Relaxed structures from a DFT study of interstitial Fe inside the layer in free-standing monolayer 2H-MoS2

They can include metastable forms and reference structures, such as a clean host or a free molecule. Learned potentials proposed many of the starting structures, and made any amorphous part.

A slab (FeMo36S72, net moment 2 μB), relaxed in HSE06:
109
Lattice="18.902 0 0 -9.451 16.3696 0 0 0 19" pbc="T T F"
Fe 17.325 0.911 7.469
S 0.143 1.905 8.217
S 15.606 1.905 8.217
S 7.875 15.294 8.216
S -1.576 4.595 8.348
S -7.837 15.439 8.349
S 4.685 15.439 8.348
S 3.197 1.833 8.387
S 6.313 1.825 8.42
S 9.437 1.825 8.42
S 12.553 1.833 8.387
S 1.609 4.583 8.387
S 4.741 4.559 8.423
S 7.875 4.553 8.435
S 11.009 4.559 8.423
S 14.141 4.584 8.387
S -3.157 7.298 8.397
S 0.005 7.298 8.397
S 3.16 7.287 8.42
S 6.303 7.275 8.435
S 9.447 7.275 8.435
S 12.59 7.287 8.42
S -4.726 10.006 8.413
S -1.576 10.011 8.41
S 1.574 10.006 8.413
S 4.722 9.992 8.42
S 7.875 9.986 8.423
S 11.028 9.992 8.42
S -6.287 12.718 8.397
S -3.146 12.731 8.41
S -0.006 12.731 8.41
S 3.135 12.718 8.397
S 6.287 12.687 8.387
S 9.463 12.686 8.387
S -4.706 15.457 8.397
S -1.576 15.461 8.413
S 1.553 15.457 8.397
Mo -0.002 0.002 9.828
Mo 15.752 0.002 9.827
Mo -1.576 2.73 9.828
Mo 3.158 0.004 9.922
Mo 12.592 0.003 9.922
Mo 1.607 2.749 9.92
Mo 14.143 2.749 9.92
Mo -3.157 5.465 9.922
Mo 0.005 5.465 9.922
Mo -7.874 13.635 9.922
Mo 4.722 13.635 9.922
Mo 7.875 13.605 9.92
Mo 6.302 0.001 9.961
Mo 9.448 0.001 9.961
Mo 4.736 2.733 9.962
Mo 7.875 2.73 9.977
Mo 11.014 2.733 9.962
Mo 3.157 5.467 9.962
Mo 6.302 5.46 9.983
Mo 9.448 5.46 9.983
Mo 12.593 5.467 9.962
Mo -4.726 8.189 9.961
Mo -1.576 8.188 9.95
Mo 1.575 8.189 9.961
Mo 4.725 8.187 9.977
Mo 7.875 8.184 9.983
Mo 11.025 8.187 9.977
Mo -6.299 10.914 9.961
Mo -3.151 10.915 9.961
Mo -0.001 10.915 9.961
Mo 3.147 10.914 9.961
Mo 6.297 10.904 9.962
Mo 9.453 10.904 9.962
Mo -4.725 13.642 9.95
Mo -1.576 13.643 9.961
Mo 1.573 13.642 9.95
S -0.02 1.81 11.378
S 15.77 1.809 11.377
S -1.576 4.506 11.427
S -7.914 15.484 11.427
S 4.762 15.483 11.427
S 7.875 15.484 11.378
S 3.142 1.813 11.484
S 6.297 1.815 11.517
S 9.453 1.815 11.517
S 12.608 1.813 11.483
S 1.564 4.546 11.484
S 4.719 4.546 11.52
S 7.875 4.546 11.531
S 11.031 4.546 11.52
S 14.186 4.547 11.483
S -3.146 7.263 11.493
S -0.006 7.263 11.493
S 3.143 7.278 11.517
S 6.297 7.279 11.531
S 9.453 7.279 11.531
S 12.607 7.278 11.517
S -4.724 10.007 11.51
S -1.576 10.001 11.506
S 1.572 10.007 11.51
S 4.721 10.011 11.517
S 7.875 10.011 11.52
S 11.029 10.011 11.517
S -6.311 12.746 11.493
S -3.155 12.736 11.506
S 0.003 12.736 11.506
S 3.159 12.746 11.493
S 6.297 12.744 11.484
S 9.454 12.744 11.484
S -4.742 15.465 11.493
S -1.576 15.46 11.51
S 1.589 15.465 11.493

A slab (FeMo36S72), relaxed in HSE06:
109
Lattice="18.902 0 0 -9.451 16.3696 0 0 0 19" pbc="T T F"
S 7.459 15.219 7.533
S 6.225 12.627 7.928
S 4.598 15.446 7.927
S 12.556 1.829 7.988
S 15.759 1.896 7.958
S 10.986 4.539 8.014
S -1.555 4.597 8.035
S 14.154 4.561 7.978
S 9.425 7.244 8.014
S -3.146 7.295 7.972
S 0.018 7.303 8.023
S 12.582 7.264 7.978
S -4.706 9.997 7.972
S -1.555 10.015 7.991
S 1.581 10.004 8.012
S 4.709 9.969 8.01
S 7.862 9.959 7.989
S 11.027 9.977 7.978
S -6.247 12.724 8.036
S -3.117 12.733 8.023
S 0.003 12.737 8.012
S 3.116 12.711 7.98
S 9.522 12.699 7.959
S 1.537 15.462 8.01
S 6.242 1.822 8.149
S 9.403 1.822 8.059
S 4.699 4.494 8.149
S 7.832 4.521 8.083
S 1.597 4.6 8.099
S 6.28 7.231 8.059
S 3.161 7.273 8.064
S -4.669 15.452 8.099
S -1.572 15.47 8.065
S 0.053 1.905 8.213
S -7.775 15.463 8.215
S 3.092 1.784 8.289
Fe 9.019 16.12 8.69
Mo 7.838 13.598 9.371
Mo 6.245 16.358 9.37
Mo 12.574 0.004 9.533
Mo 14.154 2.731 9.514
Mo 12.583 5.455 9.536
Mo 15.726 5.496 9.529
Mo -1.579 8.209 9.543
Mo 11.017 8.169 9.536
Mo 14.171 8.181 9.518
Mo -3.131 10.897 9.543
Mo 6.29 10.887 9.533
Mo 9.443 10.892 9.515
Mo 12.623 10.871 9.53
Mo 4.705 13.629 9.491
Mo 7.862 2.721 9.648
Mo 11.011 2.73 9.569
Mo -1.626 2.823 9.617
Mo 6.288 5.448 9.648
Mo 9.437 5.448 9.586
Mo 0 5.536 9.612
Mo 1.578 8.217 9.586
Mo 4.728 8.196 9.598
Mo 7.87 8.17 9.569
Mo 0.011 10.919 9.557
Mo 3.152 10.918 9.555
Mo -7.819 13.55 9.618
Mo -4.656 13.601 9.613
Mo -1.545 13.627 9.586
Mo 1.58 13.64 9.555
Mo 0.012 16.366 9.598
Mo 4.7 2.713 9.74
Mo 3.151 5.508 9.663
Mo -3.105 16.344 9.663
Mo 1.533 2.949 9.791
Mo -6.13 16.223 9.792
Mo 0.752 0.433 10.424
S 8.037 15.553 10.756
S 15.717 1.773 11.036
S 9.394 12.724 11.036
S 6.325 12.762 11.013
S 4.764 15.465 11.012
S 12.608 1.819 11.088
S 14.16 4.546 11.07
S 11.033 4.55 11.112
S -1.65 4.664 11.12
S -3.173 7.301 11.078
S 9.458 7.279 11.112
S 12.598 7.273 11.076
S -0.025 7.356 11.133
S -4.714 9.97 11.078
S -1.569 10.007 11.099
S 1.582 10.036 11.119
S 4.733 10.034 11.117
S 7.88 10.008 11.088
S 11.017 9.989 11.071
S -6.236 12.608 11.12
S -3.093 12.669 11.133
S 0.032 12.721 11.119
S 3.174 12.745 11.088
S 1.606 15.451 11.117
S 6.324 1.799 11.232
S 9.476 1.814 11.154
S 4.72 4.577 11.232
S 7.89 4.555 11.176
S 6.309 7.299 11.154
S 3.155 7.353 11.167
S -1.505 15.425 11.167
S 3.071 1.773 11.284
S 1.564 4.768 11.269
S -4.539 15.34 11.27
S -0.109 2.284 11.466
S -7.527 15.132 11.467

A slab (FeMo36S72, charge -1, net moment 1 μB), relaxed in HSE06:
109
Lattice="18.902 0 0 -9.451 16.3696 0 0 0 19" pbc="T T F"
Fe 18.885 0.014 7.376
S -0.011 1.968 8.366
S -7.755 15.394 8.382
S 7.744 15.402 8.367
S 3.184 1.835 8.481
S 6.323 1.817 8.513
S 9.46 1.817 8.527
S 12.598 1.819 8.522
S 15.741 1.829 8.496
S 7.886 4.548 8.522
S 11.033 4.548 8.527
S -1.584 4.579 8.508
S 1.59 4.588 8.491
S 4.739 4.561 8.507
S 14.178 4.556 8.521
S -3.146 7.287 8.524
S 0.002 7.292 8.516
S 3.155 7.29 8.513
S 6.306 7.277 8.517
S 9.459 7.272 8.522
S 12.611 7.275 8.526
S -4.71 10 8.523
S -1.569 10.008 8.526
S 1.574 10.008 8.521
S 4.718 9.999 8.513
S 7.874 9.991 8.507
S 11.043 9.992 8.513
S -6.269 12.708 8.497
S -3.134 12.727 8.522
S 0.004 12.731 8.526
S 3.14 12.728 8.516
S 6.276 12.706 8.492
S 9.458 12.702 8.481
S -4.685 15.452 8.498
S -1.561 15.455 8.523
S 1.571 15.457 8.524
S 4.697 15.458 8.508
Mo 3.2 0.02 10.028
Mo 15.735 0 10.036
Mo 18.819 0.051 10.023
Mo -1.58 2.748 10.036
Mo 4.74 2.735 10.044
Mo 1.607 2.757 10.014
Mo 9.456 10.903 10.044
Mo 7.871 13.607 10.014
Mo 11.038 13.594 10.028
Mo 7.885 2.729 10.069
Mo 11.031 2.729 10.074
Mo 14.18 2.731 10.058
Mo -3.148 5.47 10.068
Mo 0.007 5.469 10.051
Mo 3.157 5.471 10.054
Mo 6.308 5.46 10.063
Mo 9.457 5.457 10.072
Mo 12.607 5.458 10.073
Mo -4.718 8.188 10.075
Mo -1.569 8.191 10.072
Mo 1.58 8.191 10.066
Mo 4.729 8.187 10.064
Mo 7.88 8.183 10.063
Mo 11.034 8.183 10.069
Mo -6.286 10.91 10.063
Mo -3.141 10.913 10.074
Mo 0.004 10.915 10.075
Mo 3.151 10.912 10.066
Mo 6.295 10.907 10.054
Mo -4.715 13.64 10.055
Mo -1.567 13.64 10.075
Mo 1.576 13.64 10.073
Mo 4.722 13.636 10.051
Mo -3.137 16.365 10.063
Mo 0.005 16.368 10.075
Mo 3.143 16.367 10.069
S -7.915 15.487 11.515
S 0.018 1.836 11.556
S 3.149 1.828 11.571
S 6.3 1.821 11.606
S 9.455 1.82 11.621
S 12.613 1.819 11.614
S 15.765 1.815 11.588
S -1.565 4.548 11.601
S 1.584 4.545 11.589
S 4.728 4.547 11.601
S 7.878 4.549 11.615
S 11.032 4.548 11.621
S 14.186 4.544 11.614
S -3.143 7.28 11.622
S 0.008 7.274 11.612
S 3.155 7.277 11.611
S 6.305 7.277 11.611
S 9.455 7.279 11.615
S 12.606 7.277 11.62
S -4.72 10.007 11.621
S -1.568 10.005 11.623
S 1.581 10.004 11.619
S 4.73 10.005 11.611
S 7.881 10.008 11.601
S 11.028 10.009 11.606
S -6.304 12.738 11.602
S -3.15 12.736 11.617
S 0.005 12.731 11.624
S 3.159 12.731 11.613
S 6.311 12.731 11.589
S 9.445 12.735 11.571
S 7.873 15.442 11.557
S -4.729 15.466 11.602
S -1.572 15.46 11.621
S 1.578 15.458 11.622
S 4.733 15.457 11.602

A slab (FeMo36S72, charge -1, net moment 1 μB), relaxed in HSE06:
109
Lattice="18.902 0 0 -9.451 16.3696 0 0 0 19" pbc="T T F"
S 0.137 2.354 7.677
S 7.482 15.073 7.677
S 15.71 1.843 7.883
S 12.552 1.808 8.02
S 14.162 4.595 8.02
S -1.573 4.754 7.962
S 4.548 15.354 7.962
Fe 17.775 0.651 8.06
S 3.204 1.806 8.1
S 6.311 1.819 8.122
S 9.428 1.813 8.097
S 4.745 4.565 8.139
S 7.871 4.553 8.129
S 11.009 4.557 8.084
S 1.647 4.668 8.09
S -3.153 7.346 8.082
S 9.444 7.276 8.129
S 12.595 7.298 8.097
S 0.021 7.352 8.106
S -4.719 10.018 8.116
S -1.573 10.028 8.126
S 1.568 10.008 8.146
S 7.87 9.978 8.139
S 11.031 9.994 8.122
S 6.232 12.609 8.09
S -6.276 12.714 8.122
S -3.146 12.729 8.128
S -0.02 12.718 8.126
S 3.095 12.675 8.106
S 9.489 12.691 8.1
S -7.827 15.432 8.125
S -4.698 15.447 8.122
S -1.584 15.447 8.116
S 1.513 15.427 8.082
S 3.167 7.307 8.153
S 6.298 7.277 8.158
S 4.706 9.974 8.153
Mo -1.555 2.897 9.383
Mo 6.165 16.267 9.383
Mo 14.177 2.728 9.507
Mo 11.028 2.724 9.612
Mo 1.61 2.793 9.56
Mo -3.151 5.499 9.58
Mo 0 5.519 9.61
Mo 12.606 5.457 9.612
Mo 4.672 13.61 9.61
Mo 7.838 13.578 9.56
Mo 3.113 16.349 9.58
Mo 4.74 2.731 9.667
Mo 7.884 2.728 9.667
Mo 3.173 5.492 9.687
Mo 6.312 5.456 9.694
Mo 9.459 5.452 9.664
Mo -4.727 8.196 9.651
Mo -1.576 8.21 9.661
Mo 1.577 8.204 9.696
Mo 4.726 8.184 9.715
Mo 7.882 8.175 9.694
Mo 11.03 8.178 9.667
Mo -6.29 10.9 9.67
Mo -3.149 10.916 9.678
Mo -0.008 10.918 9.69
Mo 3.135 10.902 9.696
Mo 6.282 10.875 9.687
Mo 9.456 10.899 9.667
Mo -7.841 13.615 9.669
Mo -4.71 13.632 9.678
Mo -1.577 13.639 9.678
Mo 1.553 13.629 9.661
Mo -6.26 16.352 9.669
Mo -3.134 16.366 9.67
Mo -0.011 16.365 9.651
Mo -9.28 16.27 9.782
S 15.818 1.781 10.916
S -0.034 1.896 11.019
S 7.792 15.451 11.019
S 12.653 1.819 11.106
S -1.587 4.548 11.102
S 14.202 4.502 11.106
S 4.719 15.47 11.102
S 3.123 1.841 11.172
S 6.31 1.819 11.217
S 9.48 1.82 11.192
S 4.732 4.539 11.233
S 7.899 4.538 11.225
S 11.058 4.529 11.176
S 1.56 4.551 11.166
S 12.615 7.25 11.192
S -3.156 7.264 11.182
S -0.015 7.279 11.213
S 9.47 7.26 11.225
S -4.723 9.992 11.219
S -1.584 10.004 11.231
S 7.886 10.002 11.233
S 11.031 9.995 11.217
S -6.284 12.705 11.222
S -3.146 12.729 11.231
S -0.005 12.74 11.231
S 3.14 12.743 11.213
S 6.289 12.743 11.166
S 9.418 12.745 11.172
S -4.694 15.459 11.222
S -1.564 15.464 11.219
S 1.582 15.471 11.182
S 3.144 7.282 11.257
S 6.314 7.267 11.252
S 1.561 10.012 11.25
S 4.716 10.005 11.257
S -7.737 15.38 11.323

A slab (FeMo36S72, charge -2), relaxed in HSE06:
109
Lattice="18.902 0 0 -9.451 16.3696 0 0 0 19" pbc="T T F"
S 0.066 2.251 7.697
S 7.534 15.187 7.696
S 15.775 1.805 7.933
S -1.572 4.762 7.92
S 4.541 15.351 7.92
S 9.439 1.81 8.043
S 12.581 1.8 7.99
S 11.025 4.548 8.032
S 1.618 4.643 8.031
S 14.183 4.574 7.99
S -3.154 7.348 8.034
S 12.603 7.291 8.043
S 0.012 7.357 8.043
S 6.239 12.647 8.031
S 3.085 12.681 8.043
S 1.511 15.428 8.034
S 3.188 1.793 8.055
S 6.308 1.814 8.065
S 7.877 4.548 8.06
S 4.737 4.556 8.067
S 3.158 7.304 8.073
S 6.3 7.276 8.077
S 9.451 7.274 8.06
S -4.722 10.022 8.063
S -1.582 10.034 8.066
S 1.559 10.013 8.073
S 4.704 9.983 8.073
S 7.874 9.989 8.067
S 11.034 9.999 8.065
S -6.279 12.721 8.082
S -3.153 12.734 8.078
S -0.029 12.722 8.066
S 9.493 12.712 8.055
S -7.824 15.431 8.132
S -4.705 15.447 8.082
S -1.589 15.448 8.063
Fe 17.79 0.642 8.393
Mo -1.541 2.961 9.401
Mo 6.116 16.223 9.401
Mo 14.198 2.716 9.491
Mo 1.598 2.781 9.516
Mo -3.14 5.515 9.546
Mo 7.841 13.595 9.516
Mo 3.105 16.331 9.546
Mo 4.736 2.732 9.606
Mo 7.885 2.728 9.604
Mo 11.035 2.718 9.564
Mo -0.008 5.537 9.561
Mo 3.165 5.49 9.609
Mo 6.31 5.456 9.616
Mo 9.461 5.451 9.597
Mo 12.615 5.454 9.564
Mo -4.728 8.202 9.598
Mo -1.577 8.222 9.604
Mo 1.575 8.211 9.622
Mo 4.724 8.186 9.63
Mo 7.881 8.177 9.616
Mo 11.031 8.177 9.604
Mo -6.289 10.901 9.619
Mo -3.152 10.92 9.625
Mo -0.013 10.921 9.626
Mo 3.128 10.9 9.622
Mo 6.279 10.884 9.609
Mo 9.453 10.903 9.606
Mo -7.839 13.607 9.643
Mo -4.708 13.632 9.638
Mo -1.582 13.639 9.625
Mo 1.542 13.624 9.604
Mo 4.652 13.608 9.561
Mo -6.252 16.355 9.643
Mo -3.134 16.366 9.619
Mo -0.016 16.363 9.598
Mo -9.332 16.301 9.735
S 15.826 1.776 10.915
S -0.018 1.911 11.021
S 7.788 15.43 11.021
S 9.477 1.821 11.136
S 12.651 1.809 11.069
S 3.126 1.851 11.127
S 11.057 4.529 11.118
S 14.21 4.509 11.069
S -1.576 4.61 11.105
S 1.562 4.561 11.102
S -3.156 7.286 11.135
S 12.612 7.252 11.136
S 6.282 12.737 11.102
S 9.411 12.737 11.127
S 4.671 15.43 11.105
S 1.564 15.46 11.135
S 6.31 1.826 11.157
S 4.728 4.549 11.157
S 7.894 4.543 11.154
S -0.007 7.301 11.154
S 3.146 7.284 11.175
S 6.31 7.27 11.168
S 9.464 7.262 11.154
S -4.724 9.995 11.167
S -1.583 10.011 11.174
S 1.561 10.012 11.179
S 4.716 10.003 11.175
S 7.876 10.001 11.157
S 11.025 9.992 11.157
S -6.279 12.696 11.183
S -3.143 12.728 11.183
S -0.011 12.735 11.174
S 3.125 12.725 11.154
S -4.684 15.459 11.183
S -1.567 15.464 11.167
S -7.713 15.367 11.304

A slab (FeMo36S72, charge +2, net moment 2 μB), relaxed in rev-vdW-DF2:
109
Lattice="19.0201 0 0 -9.5101 16.4719 0 0 0 19" pbc="T T F"
S -1.583 4.776 7.836
S -7.75 15.458 7.838
S 4.584 15.458 7.837
S 3.195 1.835 7.934
S 6.354 1.838 7.929
S 9.499 1.838 7.928
S 12.658 1.835 7.932
S 1.602 4.594 7.933
S 4.769 4.583 7.933
S 7.926 4.582 7.928
S 11.085 4.583 7.932
S 14.252 4.595 7.932
S 3.183 7.329 7.928
S 6.347 7.319 7.928
S 9.506 7.319 7.928
S 12.67 7.329 7.928
S -3.188 7.376 7.927
S 0.022 7.376 7.928
S -4.75 10.07 7.925
S -1.584 10.08 7.926
S 1.582 10.07 7.924
S 4.756 10.053 7.928
S 7.927 10.054 7.933
S 11.097 10.054 7.929
S -6.302 12.768 7.929
S -3.158 12.806 7.927
S -0.01 12.806 7.926
S 3.135 12.768 7.928
S 6.334 12.79 7.933
S 9.52 12.79 7.934
S -4.697 15.548 7.929
S 1.53 15.548 7.928
S -1.584 15.553 7.925
S -0.008 1.825 7.983
S 15.863 1.825 7.983
S 7.928 15.57 7.984
Mo 6.368 0.005 9.502
Mo 9.486 0.005 9.501
Fe 17.437 0.916 9.497
Mo 4.773 2.749 9.501
Mo 11.081 2.749 9.5
Mo 1.626 2.769 9.5
Mo 7.927 2.756 9.501
Mo 14.228 2.769 9.498
Mo -1.583 3.162 9.498
Mo 3.182 5.504 9.501
Mo 6.348 5.495 9.501
Mo 9.505 5.495 9.501
Mo 12.672 5.504 9.5
Mo -3.182 5.556 9.499
Mo 0.016 5.556 9.499
Mo 4.765 8.232 9.501
Mo 7.927 8.229 9.501
Mo 11.088 8.232 9.501
Mo -1.583 8.264 9.5
Mo 1.603 8.258 9.501
Mo 14.25 8.258 9.5
Mo -3.166 10.983 9.501
Mo -0.001 10.983 9.501
Mo 3.162 10.958 9.501
Mo 6.336 10.967 9.501
Mo 9.517 10.967 9.501
Mo 12.692 10.958 9.501
Mo -7.875 13.683 9.501
Mo -4.73 13.714 9.502
Mo -1.583 13.725 9.501
Mo 1.563 13.714 9.501
Mo 4.708 13.683 9.5
Mo 7.927 13.682 9.5
Mo -9.148 16.265 9.5
Mo 5.982 16.265 9.499
Mo -6.276 16.453 9.501
Mo 3.109 16.453 9.499
S -0.01 1.825 11.014
S 15.863 1.825 11.013
S 7.927 15.571 11.014
S 3.194 1.835 11.068
S 6.354 1.838 11.074
S 9.501 1.838 11.073
S 12.659 1.835 11.066
S 1.601 4.594 11.067
S 4.768 4.583 11.069
S 7.927 4.582 11.074
S 11.086 4.583 11.068
S 14.252 4.594 11.066
S 3.183 7.329 11.074
S 6.347 7.319 11.075
S 9.507 7.319 11.074
S 12.67 7.328 11.073
S -3.188 7.375 11.072
S 0.021 7.375 11.073
S -4.749 10.069 11.078
S -1.583 10.079 11.076
S 1.582 10.069 11.077
S 4.756 10.054 11.074
S 7.927 10.054 11.069
S 11.097 10.053 11.074
S -6.302 12.768 11.074
S -3.158 12.806 11.076
S -0.009 12.806 11.076
S 3.135 12.769 11.073
S 6.334 12.791 11.068
S 9.519 12.791 11.068
S -4.697 15.548 11.074
S 1.531 15.548 11.073
S -1.583 15.553 11.078
S -1.583 4.775 11.161
S -7.751 15.459 11.164
S 4.585 15.459 11.162

A slab (FeMo36S72, charge +1, net moment 3 μB), relaxed in rev-vdW-DF2:
109
Lattice="19.0201 0 0 -9.5101 16.4719 0 0 0 19" pbc="T T F"
S -1.584 4.783 7.844
S -7.744 15.452 7.845
S 4.575 15.452 7.845
S 3.192 1.828 7.935
S 6.352 1.834 7.93
S 9.5 1.834 7.93
S 12.659 1.828 7.935
S 1.595 4.594 7.935
S 4.763 4.579 7.934
S 7.926 4.579 7.93
S 11.088 4.579 7.934
S 14.256 4.594 7.935
S 3.18 7.327 7.929
S 6.345 7.318 7.93
S 9.507 7.318 7.93
S 12.672 7.327 7.929
S -3.187 7.381 7.927
S 0.018 7.381 7.927
S -4.749 10.069 7.924
S -1.584 10.081 7.925
S 1.58 10.069 7.924
S 4.754 10.054 7.93
S 7.926 10.057 7.934
S 11.097 10.054 7.929
S -6.296 12.765 7.927
S -3.155 12.803 7.925
S -0.013 12.803 7.925
S 3.127 12.765 7.927
S 6.329 12.793 7.935
S 9.523 12.793 7.935
S -4.693 15.541 7.927
S -1.584 15.549 7.924
S 1.525 15.541 7.927
S 0 1.829 7.984
S 15.852 1.829 7.984
S 7.926 15.557 7.984
Mo 6.368 -0.001 9.501
Mo 9.484 -0.001 9.501
Fe 17.436 0.915 9.496
Mo 4.771 2.744 9.501
Mo 11.081 2.743 9.501
Mo 1.625 2.767 9.5
Mo 7.926 2.752 9.501
Mo 14.227 2.767 9.5
Mo -1.584 3.151 9.499
Mo 3.177 5.503 9.501
Mo 6.346 5.493 9.501
Mo 9.506 5.493 9.501
Mo 12.674 5.503 9.5
Mo -3.177 5.568 9.5
Mo 0.009 5.568 9.5
Mo 4.762 8.231 9.501
Mo 7.926 8.23 9.501
Mo 11.089 8.231 9.501
Mo -4.768 8.259 9.501
Mo -1.584 8.27 9.501
Mo 1.6 8.259 9.501
Mo -6.326 10.957 9.501
Mo -3.166 10.983 9.501
Mo -0.003 10.983 9.501
Mo 3.157 10.957 9.501
Mo 6.332 10.968 9.501
Mo 9.519 10.968 9.501
Mo -7.861 13.68 9.501
Mo -4.724 13.709 9.501
Mo -1.584 13.722 9.501
Mo 1.556 13.709 9.501
Mo 4.692 13.68 9.5
Mo 7.926 13.68 9.5
Mo -9.158 16.269 9.5
Mo 5.989 16.268 9.5
Mo -6.267 16.439 9.5
Mo 3.099 16.439 9.501
S -0.001 1.829 11.014
S 15.853 1.828 11.014
S 7.926 15.558 11.014
S 3.191 1.828 11.066
S 6.351 1.834 11.072
S 9.5 1.834 11.072
S 12.66 1.828 11.066
S 1.595 4.593 11.066
S 4.763 4.579 11.067
S 7.926 4.579 11.072
S 11.089 4.579 11.067
S 14.257 4.593 11.066
S 3.18 7.327 11.072
S 6.345 7.318 11.072
S 9.507 7.318 11.072
S 12.672 7.327 11.072
S -3.187 7.38 11.074
S 0.018 7.38 11.074
S -4.749 10.069 11.078
S -1.584 10.081 11.077
S 1.58 10.069 11.078
S 4.754 10.054 11.072
S 7.926 10.057 11.067
S 11.097 10.054 11.072
S -6.296 12.765 11.075
S -3.156 12.803 11.077
S -0.013 12.803 11.077
S 3.127 12.765 11.075
S 6.329 12.793 11.066
S 9.522 12.794 11.066
S -4.693 15.541 11.075
S -1.584 15.549 11.078
S 1.525 15.541 11.075
S -1.584 4.782 11.156
S -7.745 15.452 11.156
S 4.577 15.452 11.156

A slab (FeMo36S72), relaxed in r2SCAN+rVV10:
109
Lattice="19.0338 0 0 -9.5169 16.4837 0 0 0 19" pbc="T T F"
S 7.67 15.417 7.552
S -3.171 7.329 7.836
S 12.67 7.315 7.841
S -4.755 10.073 7.837
S -1.577 10.078 7.84
S 3.153 12.809 7.828
S 6.307 12.757 7.811
S 4.685 15.566 7.811
S 9.474 1.838 7.903
S 12.665 1.842 7.854
S 15.891 1.889 7.872
S -1.562 4.58 7.93
S 7.889 4.555 7.929
S 11.071 4.571 7.869
S 14.263 4.577 7.854
S 0.011 7.331 7.88
S 3.179 7.312 7.908
S 6.329 7.285 7.903
S 9.495 7.302 7.87
S 4.752 10.048 7.855
S 7.928 10.047 7.855
S 1.591 10.069 7.852
S 11.095 10.063 7.855
S -6.331 12.841 7.93
S -3.162 12.828 7.88
S -0.001 12.826 7.852
S 9.582 12.817 7.873
S -1.595 15.58 7.908
S 1.561 15.574 7.855
S 6.276 1.834 8.001
S 4.727 4.518 8.001
S 1.591 4.584 7.975
S -4.751 15.569 7.976
S 0.028 1.811 8.177
S 3.097 1.787 8.18
S -7.934 15.602 8.178
Fe 9.115 16.251 8.946
Mo 7.9 13.721 9.314
Mo 6.316 16.464 9.314
Mo 12.67 0.002 9.401
Mo 11.09 2.747 9.43
Mo 14.257 2.743 9.411
Mo 9.503 5.486 9.445
Mo 12.673 5.491 9.407
Mo 15.838 5.522 9.413
Mo 7.924 8.23 9.431
Mo 11.092 8.229 9.408
Mo 14.268 8.237 9.387
Mo -1.591 8.26 9.404
Mo 1.587 8.268 9.436
Mo 4.761 8.253 9.445
Mo -3.158 10.975 9.405
Mo 0.008 10.993 9.404
Mo 3.173 10.994 9.403
Mo 6.337 10.971 9.401
Mo 9.505 10.975 9.412
Mo 12.702 10.955 9.414
Mo -1.562 13.724 9.437
Mo 1.591 13.735 9.403
Mo 4.742 13.727 9.367
Mo 0.011 16.48 9.445
Mo 7.917 2.739 9.501
Mo 17.404 2.81 9.549
Mo 3.171 5.537 9.522
Mo 6.331 5.487 9.501
Mo 0.002 5.561 9.494
Mo -4.699 13.705 9.495
Mo -3.136 16.461 9.522
Mo 4.734 2.733 9.615
Mo 11.136 13.666 9.55
Mo 1.541 2.951 9.713
Mo -6.19 16.342 9.714
Mo 0.781 0.45 10.527
S 8.036 15.628 10.759
S 6.345 12.834 10.915
S 4.771 15.561 10.915
S 9.539 1.822 11.014
S 12.682 1.824 10.971
S 15.813 1.788 10.972
S 7.942 4.585 11.037
S 11.105 4.579 10.983
S 14.253 4.58 10.962
S -1.66 4.701 11.023
S 6.347 7.349 11.014
S 9.519 7.327 10.983
S 12.686 7.324 10.954
S -3.193 7.354 10.955
S -0.022 7.41 11.003
S 3.178 7.405 11.024
S -4.744 10.041 10.956
S -1.578 10.078 10.961
S 1.591 10.105 10.973
S 4.758 10.099 10.976
S 7.921 10.07 10.972
S 11.094 10.053 10.963
S -6.274 12.695 11.024
S -3.11 12.759 11.003
S 0.03 12.808 10.973
S 3.184 12.827 10.951
S 9.456 12.8 10.973
S -1.514 15.534 11.024
S 1.609 15.554 10.976
S 6.377 1.812 11.101
S 4.758 4.616 11.101
S 3.118 1.8 11.202
S 1.589 4.813 11.156
S -4.554 15.453 11.157
S -0.094 2.348 11.447
S -7.529 15.228 11.448
